Relaxed structures from a DFT study of an adatom of Ni on free-standing monolayer 1T-SnS2

They can include metastable forms and reference structures, such as a clean host or a free molecule. Learned potentials proposed many of the starting structures, and made any amorphous part.

A slab (NiS72Sn36, charge +2, net moment 2 μB), relaxed in r2SCAN+rVV10:
109
Lattice="21.931 0 0 -10.9655 18.9928 0 0 0 19" pbc="T T F"
S 3.737 4.264 7.413
S 14.541 4.263 7.436
S 9.139 13.623 7.433
S 1.788 1.065 7.541
S 5.476 1.052 7.514
S 9.141 1.055 7.525
S 12.803 1.055 7.528
S -0.008 4.175 7.537
S 7.331 4.221 7.502
S 10.951 4.222 7.512
S 18.278 4.176 7.549
S -1.831 7.36 7.522
S 1.825 7.377 7.505
S 5.498 7.398 7.497
S 9.142 7.385 7.51
S 12.782 7.397 7.514
S 16.448 7.376 7.523
S -3.657 10.543 7.522
S -0.003 10.545 7.515
S 7.308 10.535 7.506
S 10.973 10.534 7.514
S 14.616 10.548 7.529
S 3.659 10.55 7.515
S -5.489 13.719 7.527
S -1.829 13.716 7.522
S 1.833 13.722 7.523
S 5.49 13.723 7.522
S 12.787 13.72 7.526
S -7.331 16.889 7.53
S -3.661 16.881 7.524
S 0.008 16.883 7.528
S 3.676 16.893 7.536
S 16.486 1.068 7.556
S 20.101 1.051 7.6
S 7.344 16.905 7.555
S 10.932 16.903 7.552
Sn 1.978 3.249 8.81
Sn 16.3 3.248 8.834
Sn 9.138 15.653 8.833
Sn -1.826 3.187 9.015
Sn 5.528 3.168 8.959
Sn 9.138 3.164 8.99
Sn 12.748 3.168 8.977
Sn 7.32 6.334 8.975
Sn 10.956 6.334 8.986
Sn -3.662 6.351 8.998
Sn 0.007 6.351 8.986
Sn 3.682 6.365 8.953
Sn 14.594 6.365 8.975
Sn -5.481 9.505 8.991
Sn -1.828 9.503 8.987
Sn 1.826 9.505 8.976
Sn 5.484 9.493 8.982
Sn 9.138 9.483 8.983
Sn 12.792 9.493 8.997
Sn 7.292 12.618 8.971
Sn 10.983 12.618 8.975
Sn -7.3 12.655 8.994
Sn -3.652 12.661 8.992
Sn -0.003 12.661 8.987
Sn 3.645 12.655 8.986
Sn -9.121 15.808 9.005
Sn -5.475 15.821 8.996
Sn -1.827 15.821 8.992
Sn 1.82 15.82 8.997
Sn 5.466 15.808 9.006
Sn -10.944 18.979 9.018
Sn -7.287 18.985 8.995
Sn -3.646 18.984 8.987
Sn -0.009 18.984 8.994
Sn 3.632 18.985 9.009
Sn 7.29 18.978 9.026
S 3.615 2.143 10.403
S 14.661 2.14 10.423
S 1.837 5.223 10.398
S 16.443 5.224 10.418
S 5.473 5.269 10.423
S 12.8 5.27 10.441
S 3.648 8.433 10.446
S 7.307 8.438 10.449
S 9.136 11.612 10.438
S 7.357 14.786 10.419
S 10.918 14.788 10.42
S 7.301 2.106 10.454
S 10.969 2.105 10.463
S -1.824 5.274 10.461
S 9.135 5.273 10.453
S -3.655 8.435 10.462
S 0.005 8.434 10.452
S 10.964 8.439 10.459
S 14.628 8.436 10.463
S -5.48 11.605 10.462
S -1.826 11.601 10.457
S 1.826 11.602 10.453
S 5.481 11.608 10.455
S 12.793 11.611 10.465
S -7.314 14.77 10.468
S -3.656 14.77 10.462
S 0.001 14.768 10.461
S 3.659 14.766 10.466
S -9.137 17.939 10.468
S -5.485 17.941 10.463
S -1.829 17.933 10.462
S 1.828 17.938 10.471
S 5.485 17.935 10.476
S -0.096 2.052 10.613
S 18.38 2.052 10.622
S 9.141 18.052 10.623
Ni 20.11 1.056 11.587

A slab (NiS72Sn36, charge +2), relaxed in r2SCAN+rVV10:
109
Lattice="21.931 0 0 -10.9655 18.9928 0 0 0 19" pbc="T T F"
S 1.96 1.132 7.897
S 19.947 1.167 7.857
S 10.985 16.692 7.858
S 5.492 1.051 8.125
S 16.419 1.059 8.109
S 0 4.22 8.099
S 3.656 4.23 8.123
S 14.586 4.224 8.113
S 18.239 4.252 8.06
S -1.818 7.4 8.113
S 12.773 7.374 8.125
S 16.431 7.394 8.1
S 10.952 10.52 8.111
S 14.619 10.533 8.1
S -3.643 10.559 8.121
S -5.466 13.719 8.114
S 9.127 13.69 8.108
S 12.802 13.671 8.061
S -7.311 16.884 8.102
S 9.136 1.052 8.172
S 12.784 1.051 8.169
S 7.306 4.218 8.152
S 10.947 4.212 8.155
S 1.835 7.389 8.162
S 5.479 7.386 8.169
S 9.122 7.374 8.154
S 7.302 10.546 8.166
S 0.021 10.566 8.164
S 3.667 10.563 8.19
S -1.805 13.729 8.165
S 1.851 13.732 8.198
S 5.499 13.738 8.196
S -3.649 16.888 8.166
S 0.015 16.888 8.194
S 3.681 16.887 8.198
S 7.347 16.905 8.159
Sn 10.929 18.972 8.609
Sn 18.236 0.042 9.547
Sn 1.83 3.21 9.545
Sn -1.885 3.264 9.511
Sn -9.081 15.729 9.512
Sn 9.154 15.772 9.547
Sn -7.269 18.973 9.545
Sn 14.605 0.011 9.635
Sn 5.491 3.171 9.594
Sn 9.134 3.164 9.634
Sn 12.775 3.17 9.619
Sn 16.407 3.196 9.553
Sn 3.658 6.348 9.626
Sn 7.307 6.328 9.633
Sn 10.956 6.326 9.617
Sn 14.604 6.339 9.585
Sn -3.677 6.375 9.56
Sn -0.012 6.376 9.604
Sn -5.481 9.498 9.575
Sn -1.825 9.514 9.601
Sn 1.83 9.514 9.644
Sn 5.484 9.495 9.648
Sn 9.133 9.479 9.617
Sn 12.791 9.479 9.584
Sn -7.284 12.621 9.56
Sn 7.312 12.644 9.633
Sn 10.971 12.612 9.551
Sn -3.639 12.655 9.602
Sn 0.01 12.668 9.649
Sn -5.45 15.794 9.607
Sn -1.811 15.821 9.648
Sn -3.639 18.988 9.63
Sn 10.965 0.002 9.652
Sn 3.66 12.667 9.67
Sn 1.834 15.829 9.673
Sn 5.482 15.828 9.674
Ni 0.179 0.103 11.033
S 3.565 2.058 11.007
S 18.31 2.124 10.985
S -1.855 5.297 11.026
S 16.455 5.277 11.031
S -3.661 8.447 11.05
S 14.624 8.444 11.05
S -5.481 11.598 11.05
S 12.797 11.613 11.031
S -7.306 14.737 11.028
S 10.994 14.795 10.985
S 9.291 18.027 10.964
S 7.267 2.098 11.089
S 10.959 2.112 11.106
S 14.643 2.126 11.072
S -0.144 2.186 11.088
S 1.786 5.237 11.072
S 5.45 5.247 11.087
S 9.124 5.269 11.097
S 12.796 5.278 11.075
S -0.01 8.445 11.089
S 3.644 8.43 11.113
S 7.308 8.436 11.104
S 10.968 8.444 11.074
S -1.832 11.604 11.088
S 1.831 11.61 11.125
S 5.5 11.615 11.123
S 9.162 11.619 11.07
S -3.657 14.761 11.091
S 0.004 14.773 11.127
S 3.676 14.784 11.143
S 7.371 14.814 11.093
S -9.146 17.774 11.093
S -5.539 17.921 11.075
S -1.844 17.934 11.117
S 1.844 17.949 11.126
S 5.549 17.969 11.093

A slab (NiS72Sn36, charge +2, net moment 2 μB), relaxed in r2SCAN+rVV10:
109
Lattice="21.931 0 0 -10.9655 18.9928 0 0 0 19" pbc="T T F"
S 1.951 1.128 7.822
S 19.982 1.127 7.826
S 10.965 16.742 7.827
S 5.512 1.062 7.973
S 9.146 1.055 8.015
S 12.786 1.055 8.016
S 16.421 1.061 7.976
S 0 4.206 8.011
S 3.675 4.243 7.974
S 7.326 4.23 7.993
S 10.966 4.222 8.007
S 14.606 4.229 7.995
S 18.257 4.242 7.976
S -1.824 7.385 8.032
S 1.824 7.385 8.031
S 5.487 7.394 8.015
S 9.14 7.386 8.007
S 12.792 7.386 8.008
S 16.445 7.393 8.015
S 7.307 10.547 8.017
S 10.966 10.535 7.996
S 14.625 10.547 8.016
S -3.653 10.553 8.039
S 0.001 10.552 8.047
S 3.654 10.553 8.04
S -5.482 13.72 8.032
S -1.827 13.717 8.047
S 1.828 13.717 8.048
S 5.482 13.721 8.034
S 9.13 13.69 7.978
S 12.801 13.689 7.976
S -7.322 16.888 8.008
S -3.657 16.88 8.031
S 0.001 16.88 8.039
S 3.659 16.88 8.033
S 7.322 16.888 8.011
Sn 0.003 0.003 8.677
Sn 3.738 0.007 9.423
Sn 18.194 0.006 9.426
Sn 1.877 3.235 9.427
Sn 5.519 3.186 9.442
Sn 16.414 3.186 9.444
Sn 20.056 3.234 9.429
Sn 10.966 12.623 9.446
Sn 9.103 15.753 9.428
Sn 12.828 15.752 9.426
Sn 7.343 0 9.48
Sn 10.966 0 9.496
Sn 14.589 0 9.482
Sn 9.149 3.171 9.477
Sn 12.783 3.171 9.478
Sn 7.321 6.338 9.477
Sn 10.966 6.331 9.479
Sn 14.611 6.338 9.477
Sn -3.671 6.359 9.481
Sn 0 6.366 9.502
Sn 3.672 6.359 9.48
Sn -5.483 9.497 9.496
Sn -1.827 9.508 9.511
Sn 1.828 9.508 9.511
Sn 5.484 9.497 9.496
Sn 9.138 9.485 9.479
Sn 12.794 9.485 9.478
Sn -7.294 12.635 9.483
Sn 7.295 12.635 9.484
Sn -3.645 12.657 9.511
Sn 0 12.662 9.52
Sn 3.646 12.657 9.513
Sn -5.452 15.81 9.501
Sn -1.818 15.822 9.511
Sn 1.818 15.822 9.512
Sn 5.453 15.81 9.505
S 0.002 2.133 10.923
S 3.621 2.088 10.876
S 7.293 2.11 10.934
S 14.639 2.11 10.936
S 18.311 2.089 10.879
S -1.824 5.261 10.947
S 1.826 5.261 10.947
S 5.474 5.261 10.934
S 9.135 5.274 10.945
S 12.797 5.274 10.946
S 16.458 5.261 10.935
S 10.966 8.445 10.946
S 9.147 11.622 10.938
S 12.785 11.622 10.937
S -7.323 14.783 10.946
S 7.324 14.782 10.948
S 10.966 14.815 10.879
S -9.113 17.924 10.923
S -5.498 17.944 10.944
S 5.498 17.944 10.948
S 9.113 17.923 10.926
S 10.966 2.113 10.954
S -3.655 8.436 10.969
S 0 8.439 10.98
S 3.656 8.435 10.969
S 7.312 8.44 10.954
S 14.619 8.44 10.953
S -5.487 11.609 10.97
S -1.829 11.606 10.985
S 1.829 11.606 10.986
S 5.488 11.608 10.971
S -3.657 14.774 10.98
S 0 14.775 10.986
S 3.657 14.774 10.982
S -1.832 17.942 10.969
S 1.832 17.942 10.97
Ni 10.966 18.988 11.178

A slab (NiS72Sn36), relaxed in r2SCAN+rVV10:
109
Lattice="21.931 0 0 -10.9655 18.9928 0 0 0 19" pbc="T T F"
S 1.98 1.144 7.915
S 19.952 1.143 7.919
S 10.965 16.707 7.918
S 0.001 4.254 8.132
S -1.828 7.396 8.143
S 1.831 7.396 8.143
S -3.654 10.551 8.141
S 0.002 10.555 8.138
S 3.658 10.552 8.142
S -5.474 13.71 8.142
S -1.823 13.716 8.138
S 1.828 13.716 8.139
S 5.478 13.711 8.146
S -7.28 16.866 8.13
S -3.644 16.88 8.142
S 0.002 16.884 8.142
S 3.648 16.88 8.146
S 7.283 16.867 8.137
S 5.491 1.05 8.15
S 16.444 1.05 8.155
S 9.14 1.057 8.15
S 12.796 1.057 8.152
S 3.655 4.229 8.151
S 7.31 4.22 8.151
S 10.968 4.22 8.152
S 14.624 4.22 8.153
S 18.278 4.228 8.153
S 5.485 7.386 8.15
S 9.139 7.387 8.152
S 12.795 7.387 8.152
S 16.449 7.385 8.151
S 7.313 10.552 8.152
S 10.967 10.555 8.152
S 14.621 10.551 8.151
S 9.131 13.716 8.155
S 12.802 13.715 8.152
Sn 0.002 0 8.719
Sn 10.967 -0.001 9.614
Sn -1.816 3.193 9.61
Sn 1.819 3.193 9.609
Sn 5.481 3.164 9.616
Sn 9.138 3.166 9.618
Sn 12.795 3.166 9.619
Sn 16.452 3.164 9.619
Sn -3.651 6.343 9.621
Sn 3.655 6.343 9.619
Sn 7.311 6.331 9.617
Sn 10.967 6.331 9.616
Sn 14.623 6.331 9.619
Sn 0.002 6.353 9.614
Sn -5.479 9.498 9.614
Sn -1.826 9.503 9.607
Sn 1.83 9.502 9.607
Sn 5.483 9.498 9.614
Sn 9.14 9.498 9.619
Sn 12.794 9.498 9.618
Sn -7.297 12.658 9.62
Sn -3.648 12.659 9.606
Sn 0.002 12.662 9.602
Sn 3.652 12.659 9.609
Sn 7.301 12.658 9.623
Sn 10.967 12.666 9.618
Sn -9.108 15.823 9.609
Sn -5.462 15.817 9.613
Sn -1.821 15.825 9.606
Sn 1.824 15.825 9.609
Sn 5.466 15.817 9.619
Sn 9.111 15.823 9.615
Sn -7.289 18.97 9.608
Sn -3.644 18.986 9.619
Sn 3.648 18.986 9.623
Sn 7.293 18.97 9.614
Ni 0.001 0 11.077
S 3.63 2.095 11.052
S 7.308 2.109 11.081
S 10.966 2.11 11.082
S 14.626 2.11 11.084
S 18.305 2.096 11.057
S 0.001 2.15 11.052
S -1.827 5.308 11.081
S 1.831 5.308 11.08
S 5.482 5.273 11.081
S 9.139 5.276 11.082
S 12.794 5.277 11.083
S 16.453 5.274 11.083
S 7.311 8.442 11.082
S 10.967 8.442 11.083
S 14.623 8.442 11.082
S -3.655 8.451 11.08
S 0.002 8.457 11.077
S 3.658 8.451 11.08
S -5.473 11.601 11.08
S -1.824 11.609 11.073
S 1.826 11.608 11.073
S 5.477 11.6 11.082
S 9.141 11.611 11.084
S 12.794 11.611 11.083
S -7.281 14.755 11.08
S -3.641 14.765 11.076
S 0.001 14.769 11.073
S 3.643 14.764 11.08
S 7.284 14.754 11.084
S 10.968 14.804 11.056
S -9.102 17.918 11.051
S -5.452 17.923 11.079
S -1.817 17.935 11.08
S 1.819 17.935 11.082
S 5.455 17.923 11.085
S 9.105 17.918 11.057

A slab (NiS72Sn36, net moment 2 μB), relaxed in r2SCAN+rVV10:
109
Lattice="21.931 0 0 -10.9655 18.9928 0 0 0 19" pbc="T T F"
S 2.045 1.181 7.899
S 19.901 1.183 7.886
S 10.974 16.644 7.886
S 5.489 1.05 8.148
S 12.789 1.054 8.149
S 16.441 1.05 8.137
S 0.003 4.237 8.116
S 3.654 4.229 8.148
S 7.307 4.219 8.148
S 10.957 4.214 8.145
S 14.606 4.222 8.127
S 18.257 4.241 8.105
S -1.819 7.402 8.118
S 1.828 7.397 8.14
S 9.128 7.382 8.145
S 12.787 7.382 8.132
S 16.437 7.393 8.119
S 7.307 10.548 8.149
S 10.959 10.537 8.126
S 14.621 10.538 8.119
S -3.651 10.554 8.121
S 0.009 10.558 8.135
S 3.662 10.556 8.149
S -5.465 13.716 8.117
S -1.817 13.722 8.135
S 1.838 13.723 8.148
S 9.13 13.712 8.136
S 12.802 13.69 8.105
S -7.295 16.877 8.116
S -3.646 16.877 8.139
S 0.007 16.886 8.148
S 7.314 16.885 8.144
S 9.141 1.055 8.152
S 5.485 7.389 8.152
S 5.482 13.725 8.153
S 3.662 16.878 8.153
Sn 0.003 0.001 8.653
Sn 10.967 0.001 9.617
Sn 14.62 0.001 9.617
Sn 18.277 0.004 9.596
Sn -1.846 3.207 9.555
Sn 1.814 3.181 9.596
Sn 5.481 3.164 9.608
Sn 9.133 3.163 9.618
Sn 12.787 3.165 9.609
Sn 16.434 3.174 9.582
Sn 3.654 6.338 9.617
Sn 7.306 6.328 9.618
Sn 10.961 6.328 9.607
Sn 14.615 6.332 9.595
Sn -3.663 6.351 9.582
Sn -0.004 6.353 9.599
Sn -5.482 9.497 9.587
Sn -1.826 9.504 9.59
Sn 1.83 9.504 9.608
Sn 5.484 9.497 9.618
Sn 9.135 9.491 9.609
Sn 12.792 9.491 9.595
Sn -7.297 12.645 9.582
Sn 10.966 12.645 9.582
Sn -3.648 12.659 9.59
Sn 0.006 12.665 9.605
Sn 3.659 12.665 9.617
Sn 7.311 12.66 9.617
Sn -9.112 15.79 9.555
Sn -5.465 15.813 9.598
Sn -1.82 15.826 9.607
Sn 1.832 15.829 9.617
Sn 5.482 15.827 9.627
Sn 9.142 15.825 9.596
Sn -7.304 18.973 9.596
Sn -3.65 18.988 9.617
S 3.614 2.087 11.048
S 18.295 2.121 11.024
S -1.844 5.3 11.042
S -7.297 14.746 11.042
S 10.985 14.783 11.023
Ni 0.099 0.059 11.079
S 7.299 2.113 11.083
S 10.964 2.11 11.082
S 14.626 2.124 11.072
S -0.068 2.253 11.114
S 1.813 5.281 11.069
S 5.479 5.264 11.084
S 9.134 5.273 11.081
S 12.794 5.277 11.069
S 16.444 5.276 11.053
S 3.653 8.447 11.082
S 7.31 8.439 11.083
S 10.967 8.441 11.069
S 14.623 8.442 11.058
S -3.659 8.452 11.054
S -0.004 8.453 11.068
S -5.476 11.598 11.054
S -1.828 11.606 11.063
S 1.83 11.609 11.078
S 5.485 11.606 11.085
S 9.153 11.604 11.072
S 12.791 11.602 11.052
S -3.647 14.763 11.068
S 0.003 14.773 11.077
S 3.657 14.773 11.089
S 7.322 14.78 11.079
S -9.051 17.808 11.113
S -5.486 17.922 11.069
S -1.824 17.933 11.081
S 1.829 17.939 11.084
S 5.496 17.943 11.079
S 9.138 17.936 11.066

A slab (NiS72Sn36, charge +1, net moment 1 μB), relaxed in r2SCAN+rVV10:
109
Lattice="21.931 0 0 -10.9655 18.9928 0 0 0 19" pbc="T T F"
S 1.967 1.137 7.947
S 19.959 1.158 7.903
S 10.981 16.706 7.901
S 5.477 1.048 8.147
S 9.133 1.053 8.143
S 12.79 1.052 8.137
S 16.438 1.052 8.118
S 0.005 4.228 8.125
S 3.646 4.219 8.147
S 7.301 4.215 8.138
S 10.954 4.215 8.128
S 14.605 4.22 8.108
S 18.261 4.238 8.092
S -1.821 7.395 8.112
S 1.832 7.389 8.139
S 5.479 7.382 8.143
S 9.127 7.379 8.128
S 12.783 7.38 8.11
S 16.44 7.389 8.1
S 7.306 10.55 8.136
S 10.957 10.538 8.106
S 14.619 10.543 8.1
S -3.649 10.555 8.108
S 0.011 10.559 8.129
S 3.662 10.557 8.143
S -5.472 13.719 8.111
S -1.816 13.723 8.13
S 1.839 13.724 8.144
S 5.489 13.726 8.149
S 9.13 13.708 8.116
S 12.801 13.694 8.091
S -7.302 16.883 8.124
S -3.65 16.885 8.139
S 0.008 16.886 8.144
S 3.666 16.884 8.149
S 7.323 16.89 8.139
Sn 10.945 18.98 8.693
Sn 10.966 0 9.61
Sn 14.608 0.002 9.608
Sn 18.245 0.007 9.581
Sn -1.857 3.236 9.561
Sn 1.819 3.204 9.612
Sn 5.485 3.167 9.605
Sn 9.134 3.165 9.606
Sn 12.783 3.168 9.593
Sn 16.426 3.181 9.566
Sn 3.656 6.345 9.614
Sn 7.308 6.328 9.606
Sn 10.96 6.327 9.589
Sn 14.611 6.335 9.574
Sn -3.668 6.361 9.569
Sn -0.004 6.366 9.6
Sn -5.481 9.497 9.569
Sn -1.826 9.509 9.582
Sn 1.83 9.508 9.605
Sn 5.482 9.496 9.61
Sn 9.134 9.486 9.592
Sn 12.792 9.486 9.574
Sn -7.29 12.636 9.568
Sn 7.305 12.649 9.607
Sn 10.968 12.634 9.564
Sn -3.643 12.657 9.582
Sn 0.006 12.665 9.602
Sn 3.656 12.663 9.615
Sn -9.092 15.767 9.559
Sn -5.455 15.806 9.6
Sn -1.816 15.824 9.605
Sn 1.829 15.827 9.615
Sn 5.473 15.822 9.623
Sn 9.127 15.795 9.579
Sn -7.28 18.966 9.611
Sn -3.642 18.987 9.614
S 18.3 2.114 11.009
S -1.851 5.31 11.043
S 16.45 5.278 11.034
S 14.622 8.442 11.038
S -3.661 8.452 11.042
S -5.477 11.597 11.042
S 12.795 11.607 11.033
S -7.293 14.736 11.042
S 10.981 14.791 11.007
S 9.189 17.965 10.995
Ni 0.118 0.072 11.099
S 3.603 2.08 11.051
S 7.294 2.105 11.075
S 10.964 2.112 11.071
S 14.63 2.118 11.055
S -0.076 2.232 11.098
S 1.815 5.29 11.076
S 5.47 5.265 11.075
S 9.135 5.274 11.067
S 12.794 5.278 11.051
S 3.652 8.447 11.078
S 7.311 8.439 11.07
S 10.968 8.441 11.051
S -0.006 8.456 11.066
S -1.828 11.607 11.058
S 1.829 11.611 11.076
S 5.488 11.609 11.079
S 9.15 11.611 11.054
S -3.646 14.76 11.066
S 0.004 14.771 11.076
S 3.659 14.774 11.087
S 7.325 14.781 11.072
S -9.076 17.813 11.093
S -5.478 17.919 11.076
S -1.825 17.933 11.079
S 1.832 17.941 11.08
S 5.498 17.946 11.073

A slab (NiS72Sn36, charge +2, net moment 2 μB), relaxed in HSE06:
109
Lattice="21.9573 0 0 -10.9787 19.0156 0 0 0 19" pbc="T T F"
S 3.746 4.276 7.38
S 14.556 4.275 7.376
S 9.15 7.396 7.446
S 9.15 13.637 7.375
S 5.477 1.054 7.492
S 9.15 1.052 7.486
S 12.823 1.053 7.488
S 7.336 4.226 7.454
S 10.964 4.226 7.452
S -1.827 7.367 7.521
S 1.821 7.386 7.496
S 5.498 7.41 7.456
S 12.803 7.41 7.451
S 16.481 7.386 7.49
S -3.651 10.559 7.506
S -0.004 10.559 7.509
S 3.657 10.567 7.49
S 7.311 10.551 7.453
S 10.989 10.551 7.451
S 14.645 10.568 7.484
S -5.489 13.742 7.505
S -1.828 13.734 7.511
S 1.833 13.741 7.507
S 5.493 13.747 7.491
S 12.807 13.748 7.488
S -7.342 16.919 7.517
S -3.666 16.902 7.505
S 0.009 16.901 7.505
S 3.685 16.917 7.516
S 1.774 1.069 7.557
S 16.528 1.068 7.554
S 20.129 1.058 7.638
S -0.018 4.171 7.56
S 18.32 4.171 7.557
S 7.359 16.949 7.553
S 10.942 16.949 7.553
Sn 1.999 3.267 8.772
Sn 16.303 3.266 8.77
Sn 9.15 15.654 8.766
Sn 5.542 3.176 8.911
Sn 9.151 3.171 8.922
Sn 12.76 3.175 8.906
Sn 7.332 6.346 8.906
Sn 10.97 6.346 8.903
Sn 3.691 6.381 8.913
Sn 14.61 6.38 8.907
Sn -5.486 9.52 8.943
Sn 1.83 9.52 8.949
Sn 5.492 9.508 8.925
Sn 9.151 9.497 8.904
Sn 12.809 9.508 8.92
Sn 7.3 12.632 8.908
Sn 11.001 12.632 8.906
Sn -7.307 12.673 8.942
Sn 3.651 12.674 8.946
Sn -3.649 19.01 8.944
Sn -0.007 19.01 8.943
Sn 3.683 -0.002 8.971
Sn 14.618 -0.002 8.967
Sn -3.667 6.359 8.971
Sn 0.01 6.359 8.975
Sn -1.828 9.516 8.967
Sn -3.655 12.68 8.962
Sn -0.002 12.68 8.963
Sn -9.134 15.83 8.968
Sn -5.481 15.844 8.963
Sn -1.828 15.843 8.961
Sn 1.825 15.844 8.963
Sn 5.478 15.83 8.969
Sn -10.965 19.008 9.048
Sn 7.307 19.009 9.047
Sn -1.829 3.185 9.052
S 14.668 2.159 10.349
S 12.81 5.283 10.348
S 9.151 11.622 10.348
S 7.376 14.793 10.349
S 10.927 14.792 10.347
S 7.321 2.118 10.386
S 10.982 2.118 10.384
S 3.633 2.159 10.352
S 1.858 5.235 10.354
S 16.444 5.235 10.35
S -1.829 5.293 10.442
S 5.492 5.283 10.353
S 9.151 5.287 10.363
S -3.667 8.449 10.414
S 0.01 8.449 10.418
S 3.666 8.449 10.389
S 14.636 8.449 10.383
S 7.325 8.451 10.364
S 10.978 8.451 10.361
S -5.492 11.62 10.403
S -1.829 11.619 10.417
S 1.835 11.62 10.407
S 5.497 11.621 10.387
S 12.806 11.62 10.382
S -7.325 14.785 10.412
S -3.661 14.793 10.415
S 0.004 14.793 10.415
S 3.669 14.786 10.413
S -9.139 17.954 10.438
S -5.487 17.969 10.414
S -1.828 17.964 10.404
S 1.83 17.969 10.411
S 5.482 17.955 10.437
S -0.092 2.06 10.624
S 18.39 2.059 10.621
S 9.15 18.063 10.619
Ni 20.129 1.054 11.625

A slab (NiS72Sn36, charge +2, net moment 2 μB), relaxed in HSE06:
109
Lattice="21.9573 0 0 -10.9787 19.0156 0 0 0 19" pbc="T T F"
S 1.913 1.103 7.512
S 20.047 1.103 7.513
S 10.979 16.808 7.513
S 5.53 1.075 7.606
S 16.428 1.075 7.605
S 3.697 4.25 7.604
S 7.346 4.24 7.628
S 10.979 4.228 7.646
S 14.612 4.241 7.628
S 18.261 4.25 7.603
S 9.152 7.393 7.644
S 12.807 7.393 7.644
S 10.979 10.534 7.626
S 9.146 13.691 7.604
S 12.813 13.689 7.604
S 9.157 1.056 7.656
S 12.8 1.056 7.655
S 0.001 4.168 7.684
S -1.822 7.382 7.672
S 1.822 7.382 7.672
S 5.494 7.402 7.652
S 16.464 7.402 7.652
S -3.658 10.566 7.676
S 0 10.562 7.682
S 3.658 10.565 7.674
S 7.315 10.558 7.651
S 14.643 10.558 7.653
S -5.496 13.747 7.676
S -1.832 13.736 7.684
S 1.832 13.736 7.683
S 5.496 13.747 7.673
S -7.368 16.932 7.687
S -3.674 16.903 7.677
S 0 16.901 7.678
S 3.674 16.903 7.675
S 7.369 16.931 7.685
Sn 0.001 0 8.622
Sn 3.744 0.053 9.035
Sn 18.214 0.052 9.034
Sn 1.917 3.216 9.033
Sn 20.041 3.216 9.033
Sn 9.153 15.749 9.035
Sn 12.805 15.747 9.034
Sn 7.35 0.002 9.108
Sn 10.979 0 9.119
Sn 14.608 0.002 9.107
Sn 5.543 3.2 9.06
Sn 9.165 3.175 9.101
Sn 12.794 3.175 9.101
Sn 16.415 3.2 9.059
Sn 7.332 6.349 9.099
Sn 10.979 6.339 9.102
Sn 14.626 6.349 9.099
Sn -3.676 6.364 9.104
Sn 0 6.358 9.134
Sn 3.677 6.364 9.103
Sn -5.489 9.508 9.115
Sn -1.828 9.515 9.129
Sn 1.829 9.515 9.129
Sn 5.49 9.508 9.113
Sn 9.147 9.492 9.097
Sn 12.811 9.492 9.098
Sn -7.305 12.649 9.106
Sn 7.306 12.65 9.103
Sn 10.979 12.616 9.058
Sn -3.653 12.674 9.132
Sn 0 12.677 9.138
Sn 3.653 12.674 9.129
Sn -5.473 15.837 9.139
Sn -1.824 15.842 9.133
Sn 1.824 15.842 9.131
Sn 5.474 15.837 9.136
S 0 2.012 10.47
S 3.65 2.108 10.499
S 7.308 2.117 10.543
S 14.651 2.117 10.542
S 18.308 2.108 10.498
S -1.834 5.243 10.545
S 1.835 5.244 10.545
S 5.487 5.271 10.541
S 16.471 5.271 10.541
S 9.158 11.628 10.54
S 12.799 11.628 10.54
S -7.356 14.805 10.548
S 7.355 14.805 10.546
S 10.979 14.799 10.499
S -9.24 18.011 10.47
S -5.522 17.983 10.549
S 5.521 17.982 10.547
S 9.236 18.01 10.471
S 10.979 2.115 10.563
S 9.147 5.282 10.553
S 12.811 5.282 10.553
S -3.658 8.445 10.573
S 0 8.444 10.585
S 3.659 8.445 10.572
S 7.32 8.451 10.559
S 10.979 8.454 10.552
S 14.637 8.451 10.56
S -5.494 11.624 10.574
S -1.831 11.619 10.587
S 1.832 11.619 10.586
S 5.495 11.624 10.571
S -3.666 14.793 10.589
S 0.001 14.791 10.588
S 3.666 14.793 10.587
S -1.835 17.962 10.577
S 1.836 17.961 10.575
Ni -0.002 0.002 11.488
